Relaxed structures from a DFT study of Al on Ga's site at the threading screw (c-type) dislocation in GaN (P63mc)

They can include metastable forms and reference structures, such as a clean host or a free molecule. Learned potentials proposed many of the starting structures, and made any amorphous part.

The defect in the dipole's cell (AlGa335N336, charge +2, net moment 2 μB), relaxed in r2SCAN:
672
Lattice="17.5781 -19.2567 2.5678 20.6375 19.2567 -2.5087 0 0 10.3674" pbc="T T T"
N 15.375 13.306 -1.383
N 16.966 10.538 -1.336
N 23.313 10.562 -1.306
N 24.894 13.329 -1.293
N 20.138 10.554 -1.243
N 18.541 13.317 -1.184
N 21.718 13.325 -1.159
N 23.288 16.093 -0.987
Ga 13.754 8.701 -0.913
Ga 26.522 8.728 -0.893
N 20.108 16.086 -0.941
Ga 15.347 11.454 -0.795
Ga 15.351 5.954 -0.659
Ga 24.924 5.986 -0.683
Ga 16.945 8.705 -0.683
Ga 23.331 8.727 -0.671
Ga 24.924 11.474 -0.735
Ga 20.138 8.719 -0.6
Ga 18.536 11.461 -0.616
Ga 21.73 11.47 -0.598
Ga 16.931 14.21 -0.564
Ga 18.546 5.966 -0.512
Ga 21.735 5.979 -0.517
Ga 20.124 14.213 -0.456
Ga 23.317 14.22 -0.508
Ga 23.325 3.245 -0.351
Ga 16.96 3.216 -0.331
Ga 20.147 3.226 -0.283
N 4.254 3.234 -0.241
Ga 18.511 16.957 -0.232
Ga 21.697 16.964 -0.219
Ga 12.214 0.476 0
Ga 15.392 0.47 -0.018
Ga 18.571 0.472 -0.002
Ga 21.737 0.483 0.007
Ga 24.873 0.517 -0.015
N 32.81 3.208 0.003
N 7.499 3.224 0.074
Ga 2.631 2.286 0.239
N 9.306 0.32 0.279
Ga 23.377 -2.266 0.38
Ga 5.827 2.282 0.367
Ga 34.463 2.259 0.387
N 28.238 -3.175 0.501
Ga 13.833 -2.284 0.467
N 9.052 5.95 0.511
N 31.232 5.964 0.469
Ga 26.551 -2.248 0.622
Ga 31.267 2.24 0.645
N 29.589 3.2 0.643
N 10.62 8.704 0.701
N 29.658 8.731 0.728
Ga 24.975 -5.023 0.787
N 8.956 -3.151 0.771
N 10.732 3.215 0.822
Ga 32.874 5.02 0.847
N 7.43 -5.926 0.916
Ga 12.248 -5.035 0.894
Ga 10.652 -2.272 0.902
Ga 9.049 2.398 0.883
Ga 7.393 5.036 0.882
N 28.07 5.962 0.924
N 12.223 5.946 0.977
N 13.794 8.699 1.042
Ga 10.651 -7.775 1.132
Ga 26.566 -7.787 1.085
N 26.489 8.731 1.062
Ga 28.144 -5.012 1.197
N 31.358 -3.155 1.169
Ga 8.985 7.783 1.155
N 15.391 11.444 1.158
N 24.9 11.498 1.22
N 5.813 -3.165 1.318
N 26.501 3.174 1.334
Ga 29.719 5.026 1.305
N 15.377 5.924 1.298
N 24.908 5.955 1.272
N 16.967 8.69 1.271
N 23.317 8.721 1.283
N 18.553 11.469 1.337
Ga 9.065 -4.995 1.355
N 13.803 3.144 1.435
Ga 10.583 5.038 1.397
N 18.556 5.934 1.443
N 21.734 5.948 1.438
N 20.141 8.709 1.354
N 21.726 11.482 1.356
N 16.971 14.232 1.39
N 23.306 14.254 1.447
Ga 7.477 -7.774 1.492
Ga 29.739 -7.793 1.453
N 34.506 -3.165 1.531
Ga 29.701 -2.222 1.546
Ga 12.166 7.792 1.54
Ga 28.117 7.805 1.538
N 20.134 14.24 1.497
N 16.975 3.167 1.626
N 23.336 3.184 1.606
Ga 31.322 -5.039 1.694
N 7.173 -0.378 1.689
N 28.21 0.375 1.718
N 20.157 3.179 1.673
Ga 13.758 10.537 1.652
Ga 26.523 10.566 1.711
N 18.537 16.997 1.721
N 21.706 17.003 1.735
Ga 5.873 -5.037 1.784
N 4.164 -0.393 1.814
Ga 28.135 2.313 1.826
Ga 26.533 5.061 1.806
Ga 15.352 7.786 1.841
Ga 24.932 7.812 1.842
Ga 15.37 13.255 1.849
Ga 7.396 -2.275 1.892
N 1.018 -0.409 1.859
N 32.861 -0.372 1.876
N 36.056 -0.41 1.931
N 15.408 0.4 1.94
N 24.965 0.419 1.949
Ga 13.759 5.037 1.87
Ga 16.953 10.528 1.894
Ga 23.333 10.56 1.923
Ga 24.925 13.317 1.935
N 12.244 0.32 1.964
N 18.587 0.419 1.954
N 21.773 0.425 1.965
Ga 18.548 7.792 1.995
Ga 21.74 7.806 1.997
Ga 20.14 10.548 1.987
Ga 18.54 13.289 2.045
N 29.462 -0.281 2.096
Ga 12.227 2.254 2.052
Ga 16.956 5.045 2.095
Ga 23.339 5.062 2.077
Ga 21.73 13.302 2.07
Ga 4.241 -2.284 2.195
Ga 32.894 -2.293 2.167
N 2.622 2.349 2.195
Ga 20.149 5.053 2.158
Ga 23.313 16.055 2.24
N 15.396 -16.031 2.308
N 18.611 -16.025 2.255
N 17.013 -2.334 2.269
N 20.207 -2.326 2.256
N 23.411 -2.322 2.34
Ga 8.779 0.36 2.31
Ga 15.387 2.294 2.313
Ga 24.938 2.32 2.274
N 34.444 2.339 2.349
N 5.812 2.371 2.317
Ga 20.12 16.043 2.286
N 13.829 -2.349 2.421
Ga 18.568 2.301 2.391
Ga 21.753 2.31 2.389
N 17.002 -13.29 2.501
N 20.215 -13.287 2.512
N 18.612 -5.07 2.478
N 21.812 -5.063 2.531
N 13.79 -13.294 2.65
N 18.609 -10.55 2.603
N 17.009 -7.812 2.623
N 20.213 -7.808 2.613
N 15.414 -5.075 2.573
N 26.638 -2.33 2.603
Ga 2.594 0.46 2.596
Ga 5.703 0.47 2.602
N 31.239 2.416 2.644
N 23.428 -13.293 2.698
N 15.402 -10.552 2.678
N 21.818 -10.548 2.684
N 25.01 -5.048 2.744
Ga 13.855 -0.453 2.745
Ga 17.007 -0.452 2.692
Ga 20.181 -0.446 2.696
Ga 23.361 -0.433 2.723
Ga 26.55 -0.421 2.73
Ga 34.476 0.44 2.7
Ga 31.372 0.548 2.694
Ga 37.649 0.452 2.673
Ga 17.016 -16.975 2.806
N 13.809 -7.809 2.786
N 23.415 -7.8 2.756
N 12.222 -5.074 2.848
N 7.434 5.04 2.836
N 32.85 5.077 2.802
N 25.017 -10.551 2.92
N 12.2 -10.537 2.902
N 10.665 -2.361 2.872
N 8.979 2.227 2.852
N 26.603 -7.797 3.042
Ga 18.614 -3.202 2.97
Ga 21.799 -3.192 3.01
Ga 4.201 3.211 2.985
Ga 15.419 -14.227 3.124
Ga 18.607 -14.221 3.061
N 10.609 -7.767 3.089
Ga 15.443 -3.208 3.056
Ga 10.807 -0.498 3.081
N 9.034 7.764 3.114
Ga 21.793 -14.221 3.152
Ga 17.016 -11.471 3.233
Ga 20.202 -11.466 3.239
Ga 17.026 -5.961 3.195
Ga 20.207 -5.953 3.177
N 28.2 -5.059 3.156
Ga 24.993 -3.168 3.19
Ga 32.887 3.204 3.225
Ga 15.429 -8.718 3.334
Ga 18.613 -8.713 3.251
Ga 21.797 -8.708 3.322
Ga 23.389 -5.943 3.311
N 9.011 -4.978 3.317
Ga 12.295 -3.227 3.341
Ga 7.375 3.166 3.293
N 29.641 5.034 3.265
Ga 13.829 -11.47 3.381
Ga 23.385 -11.467 3.405
N 7.434 -7.751 3.449
N 29.785 -7.797 3.409
Ga 13.849 -5.968 3.372
N 10.631 4.973 3.361
Ga 24.974 -8.711 3.541
N 29.919 -2.481 3.504
N 12.207 7.756 3.498
N 28.071 7.795 3.494
Ga 12.239 -8.704 3.561
Ga 26.554 -5.954 3.613
N 31.412 -5.084 3.643
N 13.792 10.531 3.607
Ga 10.653 -11.465 3.674
Ga 10.652 -5.933 3.718
N 5.844 -4.976 3.742
Ga 28.174 -3.241 3.723
Ga 8.981 5.928 3.737
Ga 31.297 5.953 3.695
N 26.488 10.564 3.666
N 27.992 2.257 3.791
N 13.802 4.991 3.827
N 26.473 5.038 3.762
N 15.38 7.767 3.796
N 24.9 7.8 3.796
N 16.968 10.537 3.847
N 15.379 13.302 3.801
Ga 9.064 -8.694 3.894
Ga 28.15 -8.713 3.875
N 7.424 -2.159 3.853
Ga 29.664 3.225 3.88
N 18.557 7.78 3.948
N 21.729 7.794 3.95
Ga 10.574 8.701 3.928
N 20.139 10.554 3.94
N 23.313 10.562 3.877
N 24.893 13.329 3.891
Ga 29.748 -5.973 4.045
Ga 9.064 -3.162 3.984
N 12.255 2.189 4.001
Ga 10.609 3.169 4.047
N 16.972 5.012 4.049
N 23.313 5.036 4.03
Ga 29.705 8.721 3.955
N 18.542 13.318 3.999
N 21.718 13.325 4.024
Ga 7.475 -5.93 4.142
N 32.971 -2.258 4.117
N 4.249 -2.232 4.15
Ga 29.753 -0.721 4.116
N 20.146 5.026 4.111
N 24.891 2.282 4.226
Ga 12.165 5.943 4.205
Ga 28.113 5.977 4.153
N 20.109 16.087 4.242
N 23.287 16.094 4.197
N 15.39 2.248 4.267
N 18.566 2.264 4.345
N 21.738 2.273 4.342
Ga 13.755 8.702 4.271
Ga 26.523 8.729 4.29
Ga 31.393 -3.317 4.419
Ga 15.349 11.452 4.389
Ga 24.924 11.474 4.449
Ga 5.886 -3.178 4.545
N 2.634 0.5 4.55
N 5.835 0.535 4.532
Ga 15.354 5.955 4.526
Ga 24.926 5.987 4.501
Ga 16.947 8.705 4.501
Ga 23.331 8.727 4.513
N 16.978 -0.488 4.647
N 37.656 0.49 4.628
Ga 26.51 3.264 4.562
Ga 20.138 8.718 4.584
Ga 18.537 11.462 4.567
Ga 21.731 11.47 4.586
Ga 16.933 14.212 4.619
N 13.765 -0.499 4.7
N 20.168 -0.482 4.651
N 23.339 -0.477 4.678
N 26.47 -0.455 4.702
N 31.256 0.402 4.659
N 34.458 0.479 4.657
Ga 13.764 3.21 4.663
Ga 18.548 5.965 4.672
Ga 21.737 5.978 4.667
Ga 20.124 14.214 4.728
Ga 23.317 14.22 4.676
N 17.006 -16.919 4.762
Ga 34.516 -3.226 4.756
Ga 23.331 3.243 4.834
N 18.602 -3.225 4.926
Ga 7.473 -0.405 4.931
Ga 28.008 0.605 4.915
N 4.247 3.239 4.942
Ga 16.964 3.215 4.853
Ga 20.151 3.225 4.901
N 18.607 -14.176 5.015
N 15.389 -3.227 5.011
N 21.813 -3.22 4.967
N 10.428 -0.352 5.038
Ga 18.512 16.959 4.952
Ga 21.697 16.964 4.964
N 15.406 -14.182 5.079
N 21.807 -14.171 5.106
N 17.005 -5.965 5.149
N 20.215 -5.963 5.132
Ga 1.043 -0.462 5.088
Ga 4.24 -0.453 5.052
Ga 32.868 -0.509 5.121
N 17.007 -11.443 5.187
N 20.212 -11.44 5.192
N 18.612 -8.703 5.205
N 25.033 -3.207 5.152
Ga 36.069 -0.475 5.156
Ga 12.199 0.483 5.207
Ga 15.388 0.471 5.17
Ga 18.574 0.471 5.182
Ga 21.749 0.483 5.191
Ga 24.9 0.517 5.162
N 32.809 3.213 5.186
N 13.805 -11.443 5.336
N 15.405 -8.703 5.288
N 21.82 -8.706 5.276
N 13.794 -5.958 5.327
N 23.426 -5.96 5.268
N 12.157 -3.198 5.303
N 7.491 3.226 5.257
N 23.417 -11.456 5.36
N 9.239 0.416 5.405
Ga 2.627 2.288 5.423
Ga 15.42 -16.059 5.533
Ga 18.601 -16.05 5.482
N 12.199 -8.7 5.517
N 25.02 -8.716 5.498
Ga 17.009 -2.283 5.498
Ga 20.198 -2.279 5.483
N 10.61 -11.461 5.63
N 26.627 -5.95 5.572
Ga 23.387 -2.265 5.566
Ga 5.817 2.288 5.555
Ga 34.458 2.263 5.575
Ga 17.014 -13.302 5.73
Ga 20.196 -13.296 5.741
N 10.588 -5.934 5.676
Ga 18.612 -5.035 5.707
N 28.272 -3.154 5.686
Ga 13.823 -2.282 5.651
N 9.053 5.947 5.695
N 31.233 5.969 5.653
Ga 18.609 -10.544 5.833
N 9.02 -8.699 5.85
N 28.2 -8.726 5.832
Ga 20.206 -7.788 5.843
Ga 15.427 -5.038 5.804
Ga 21.799 -5.029 5.76
Ga 26.577 -2.248 5.817
N 29.593 3.222 5.83
Ga 13.837 -13.299 5.876
Ga 23.381 -13.308 5.923
Ga 15.426 -10.546 5.907
Ga 21.796 -10.545 5.913
Ga 17.02 -7.791 5.853
Ga 31.264 2.28 5.869
N 10.621 8.703 5.884
N 29.658 8.73 5.912
Ga 13.834 -7.791 6.015
Ga 23.392 -7.786 5.985
N 29.794 -5.951 6.001
Ga 24.982 -5.018 5.971
N 8.942 -3.146 5.959
N 10.735 3.213 6.019
Ga 32.876 5.026 6.032
Ga 24.98 -10.553 6.148
Ga 12.242 -10.543 6.129
N 7.427 -5.926 6.098
Ga 12.242 -5.028 6.077
Ga 10.631 -2.267 6.116
Ga 9.041 2.395 6.074
Ga 7.391 5.036 6.066
N 28.068 5.965 6.108
N 12.224 5.945 6.161
N 13.795 8.698 6.226
N 26.487 8.73 6.246
Ga 10.651 -7.773 6.316
Ga 26.569 -7.782 6.269
N 31.386 -3.168 6.35
Ga 8.986 7.782 6.339
N 15.392 11.443 6.342
Ga 28.157 -5 6.383
N 24.899 11.495 6.404
Ga 9.06 -4.994 6.54
N 5.81 -3.165 6.503
N 26.515 3.164 6.517
Ga 29.717 5.037 6.494
N 15.376 5.921 6.482
N 24.911 5.95 6.456
N 16.967 8.688 6.455
N 20.142 8.707 6.538
N 23.317 8.719 6.466
N 18.554 11.466 6.521
N 21.726 11.48 6.539
Ga 29.74 -7.792 6.637
N 13.802 3.137 6.624
Ga 10.585 5.037 6.588
N 18.557 5.933 6.627
N 21.736 5.945 6.621
N 16.974 14.228 6.573
N 23.307 14.252 6.63
Ga 7.477 -7.773 6.676
N 34.51 -3.161 6.713
Ga 12.166 7.791 6.725
Ga 28.116 7.806 6.722
N 20.136 14.238 6.681
Ga 29.764 -2.21 6.761
N 16.977 3.165 6.81
N 23.344 3.178 6.79
Ga 13.759 10.536 6.835
Ga 31.33 -5.042 6.882
N 7.162 -0.377 6.866
N 28.342 0.354 6.868
N 20.161 3.177 6.857
Ga 26.521 10.564 6.894
N 18.542 16.995 6.906
N 21.71 17.002 6.919
Ga 5.872 -5.036 6.967
N 1.014 -0.408 7.044
N 4.161 -0.392 7.002
Ga 28.152 2.306 7.029
Ga 26.536 5.057 6.993
Ga 15.351 7.784 7.024
Ga 24.933 7.809 7.026
Ga 15.371 13.254 7.032
Ga 7.389 -2.262 7.08
N 32.815 -0.351 7.093
N 36.048 -0.408 7.113
N 15.41 0.395 7.125
N 18.591 0.418 7.138
N 21.784 0.423 7.148
N 24.998 0.407 7.124
Ga 13.758 5.032 7.054
Ga 16.953 10.527 7.078
Ga 23.333 10.558 7.107
Ga 24.924 13.314 7.119
N 29.642 -0.244 7.231
N 12.236 0.291 7.155
Ga 12.232 2.228 7.244
Ga 18.548 7.791 7.179
Ga 21.741 7.804 7.18
Ga 20.141 10.547 7.171
Ga 18.542 13.287 7.228
Ga 16.956 5.043 7.278
Ga 20.15 5.051 7.341
Ga 23.342 5.058 7.261
Ga 21.731 13.301 7.253
N 18.607 -16.025 7.438
Ga 4.24 -2.283 7.378
N 20.211 -2.326 7.439
Ga 32.903 -2.284 7.356
N 2.618 2.349 7.378
Ga 23.315 16.054 7.424
N 15.392 -16.032 7.49
N 17.016 -2.336 7.453
N 23.417 -2.325 7.524
Ga 8.8 0.344 7.5
Ga 15.388 2.289 7.497
Ga 24.947 2.311 7.458
N 34.443 2.342 7.532
N 5.805 2.372 7.504
Ga 20.124 16.041 7.47
N 13.834 -2.361 7.602
Ga 18.57 2.3 7.575
Ga 21.757 2.308 7.573
N 17.001 -13.291 7.685
N 20.213 -13.286 7.696
N 18.614 -5.071 7.661
N 21.814 -5.063 7.714
N 13.791 -13.292 7.833
N 18.609 -10.55 7.786
N 17.011 -7.813 7.806
N 20.214 -7.808 7.796
N 15.418 -5.08 7.757
N 26.65 -2.346 7.79
Ga 2.592 0.461 7.78
Ga 5.711 0.468 7.785
N 31.249 2.367 7.833
N 23.427 -13.292 7.879
N 15.404 -10.553 7.861
N 21.817 -10.548 7.867
N 23.415 -7.801 7.939
N 25.012 -5.052 7.926
Ga 13.847 -0.463 7.925
Ga 17.009 -0.454 7.875
Ga 20.186 -0.446 7.879
Ga 23.373 -0.436 7.907
Ga 26.57 -0.443 7.943
Ga 34.464 0.443 7.881
Al 31.353 0.549 7.908
Ga 37.645 0.453 7.856
Ga 17.012 -16.975 7.99
N 13.813 -7.816 7.968
N 12.232 -5.092 8.029
N 8.963 2.26 8.039
N 7.424 5.054 8.02
N 32.846 5.072 7.987
N 25.018 -10.552 8.104
N 12.202 -10.538 8.086
N 10.682 -2.423 8.072
Ga 18.606 -14.221 8.245
N 26.603 -7.799 8.225
Ga 15.447 -3.212 8.238
Ga 18.617 -3.202 8.154
Ga 21.801 -3.192 8.194
Ga 4.197 3.212 8.168
Ga 15.419 -14.228 8.308
Ga 21.791 -14.219 8.336
N 10.61 -7.773 8.273
N 28.201 -5.064 8.34
Ga 10.717 -0.541 8.274
N 9.033 7.766 8.297
Ga 17.017 -11.472 8.417
Ga 20.202 -11.466 8.423
Ga 18.614 -8.713 8.435
Ga 17.029 -5.962 8.379
Ga 20.208 -5.953 8.361
Ga 24.995 -3.174 8.376
Ga 32.876 3.195 8.408
Ga 15.432 -8.721 8.517
Ga 21.797 -8.708 8.505
Ga 23.389 -5.945 8.494
N 9.009 -4.997 8.5
Ga 12.309 -3.247 8.533
Ga 7.373 3.179 8.467
N 10.629 4.975 8.547
N 29.637 5.026 8.454
Ga 13.83 -11.469 8.566
Ga 23.384 -11.467 8.589
N 7.433 -7.756 8.633
N 29.786 -7.8 8.593
Ga 13.856 -5.977 8.555
Ga 12.242 -8.706 8.745
Ga 24.974 -8.712 8.724
N 29.92 -2.485 8.689
N 12.206 7.755 8.683
N 28.07 7.793 8.679
Ga 26.555 -5.956 8.795
N 31.414 -5.087 8.831
N 13.791 10.531 8.791
Ga 10.654 -11.462 8.858
Ga 10.657 -5.94 8.9
N 5.843 -4.984 8.925
Ga 28.186 -3.245 8.909
N 26.468 5.035 8.948
Ga 8.978 5.93 8.919
Ga 31.294 5.946 8.88
N 26.488 10.564 8.85
N 7.429 -2.183 9.039
N 27.966 2.235 8.976
N 13.799 4.989 9.011
N 15.379 7.766 8.979
N 24.899 7.8 8.98
Ga 9.064 -8.696 9.078
Ga 28.15 -8.714 9.058
Ga 29.639 3.21 9.064
N 18.555 7.781 9.132
N 21.728 7.795 9.133
Ga 10.573 8.7 9.112
Ga 29.704 8.719 9.139
Ga 29.749 -5.975 9.228
Ga 9.075 -3.181 9.157
N 12.242 2.181 9.19
Ga 10.568 3.149 9.19
N 16.97 5.013 9.232
N 23.31 5.037 9.214
Ga 7.474 -5.937 9.326
N 32.98 -2.27 9.303
N 4.253 -2.236 9.333
Ga 29.738 -0.709 9.337
N 20.144 5.027 9.294
Ga 28.109 5.973 9.337
N 24.878 2.278 9.408
Ga 12.16 5.939 9.388
N 15.386 2.249 9.451
N 18.562 2.265 9.529
N 21.732 2.274 9.526
Ga 31.389 -3.312 9.599
Ga 5.886 -3.187 9.726
N 2.646 0.499 9.733
N 5.866 0.522 9.723
Ga 26.505 3.251 9.742
N 16.979 -0.489 9.83
N 20.16 -0.483 9.833
N 31.312 0.409 9.798
N 34.487 0.481 9.836
N 37.668 0.49 9.811
Ga 13.755 3.208 9.842
N 17.003 -16.918 9.946
Ga 34.523 -3.232 9.94
N 13.778 -0.506 9.883
N 23.316 -0.48 9.859
N 26.401 -0.478 9.897
N 18.601 -3.227 10.109
Ga 7.508 -0.439 10.095
Ga 28.005 0.506 10.1
N 18.605 -14.177 10.199
N 15.395 -3.231 10.195
N 21.806 -3.223 10.151
Ga 4.253 -0.456 10.231
N 15.404 -14.183 10.263
N 21.803 -14.17 10.29
N 17.006 -5.967 10.333
N 20.214 -5.965 10.315
N 25.015 -3.219 10.335
Ga 1.052 -0.462 10.271
Ga 32.89 -0.507 10.269
Ga 36.082 -0.475 10.339
N 10.498 -0.429 10.262
N 17.007 -11.444 10.371
N 20.21 -11.44 10.376
N 18.611 -8.704 10.388
N 23.413 -11.452 10.543
N 13.804 -11.446 10.52
N 15.405 -8.707 10.472
N 21.817 -8.706 10.459
N 13.799 -5.966 10.512
N 23.421 -5.964 10.451
N 12.179 -3.217 10.495
Ga 15.417 -16.06 10.718
Ga 18.599 -16.05 10.666
N 12.2 -8.703 10.702
N 25.017 -8.718 10.681
Ga 17.011 -2.284 10.682
Ga 20.194 -2.279 10.667
N 10.608 -11.465 10.815
N 26.619 -5.958 10.755
Ga 17.012 -13.302 10.914
Ga 20.194 -13.296 10.925
N 10.592 -5.937 10.859
Ga 18.612 -5.036 10.891
Ga 21.797 -5.031 10.944
Ga 18.608 -10.545 11.017
N 9.02 -8.7 11.034
N 28.198 -8.727 11.016
Ga 17.02 -7.793 11.037
Ga 20.205 -7.789 11.027
Ga 15.428 -5.04 10.987
Ga 13.834 -13.303 11.06
Ga 23.375 -13.302 11.107
Ga 15.425 -10.548 11.092
Ga 21.793 -10.544 11.097
Ga 13.835 -7.795 11.199
Ga 23.389 -7.788 11.168
N 29.788 -5.953 11.185
Ga 24.978 -10.553 11.331
Ga 12.24 -10.546 11.313
